Trigonal Sr5NbV3O15 from first principles

This crystal was modelled from Sr5Nb4O15 (P-3m1; itself a constructed crystal) by replacing 75% of the Nb by V in an ordered pattern.

The geometry is from HSE06 (VASP, 520 eV cutoff) under symmetry constraints. Values from r2SCAN (VASP) and the machine-learned potential PET-OMAD-S follow a separate relaxation.

Computing times, on virtual CPUs of a shared Intel Xeon server
Method | k-points | One run
HSE06 (VASP) | 3×3×1 | 15 min on 16 CPUs
r2SCAN (VASP) | 5×5×2 | 3.4 min on 6 CPUs
PET-OMAD-S | n/a | under 1 s on 1 CPU
One run is the wall time to compute the 24-atom cell from scratch, at fixed geometry with those k-points, plus any analysis of its bands, orbitals and charges, which differs between methods. Semilocal runs correct the energies, forces and stresses of HSE06 (VASP) for a coarse k-mesh, and a single run's time leaves them out.

The HSE06 k-mesh is coarse, which can put its gap about 0.1 eV off.

data_Sr5NbV3O15
_symmetry_space_group_name_H-M 'P3m1'
_symmetry_Int_Tables_number 156
_cell_length_a 5.485
_cell_length_b 5.485
_cell_length_c 11.225
_cell_angle_alpha 90
_cell_angle_beta 90
_cell_angle_gamma 120
loop_
_atom_site_label
_atom_site_fract_x
_atom_site_fract_y
_atom_site_fract_z
O1 0.5034 0.0067 0.003
O2 0.1648 0.3295 0.8016
O3 0.3438 0.1719 0.1931
O4 0.1608 0.3215 0.3869
O5 0.3223 0.1611 0.609
Sr1 0 0 0.9976
Sr2 0.3333 0.6667 0.2032
Sr3 0.6667 0.3333 0.7937
Sr4 0.3333 0.6667 0.5856
Sr5 0.6667 0.3333 0.4278
V1 0 0 0.3236
V2 0 0 0.6756
Nb1 0.3333 0.6667 0.8968
V3 0.6667 0.3333 0.1154

Nb has 6 O at 1.93 to 2.01 Å; V has 6 O at 1.68 to 2.19 Å.

At 0 K, PET-OMAD-S finds it unstable, with imaginary vibration at the zone centre (down to 37i cm⁻¹).

Band gap (eV): HSE06 gives 3.23, r2SCAN gives 2.03
Formation energy (eV/atom): HSE06 gives −2.892, r2SCAN gives −3.087
Volume per atom (Å³): HSE06 gives 12.19, r2SCAN gives 12.22, PET-OMAD-S gives 11.97

In HSE06 the gap is nearly direct; the conduction edge is mainly V d.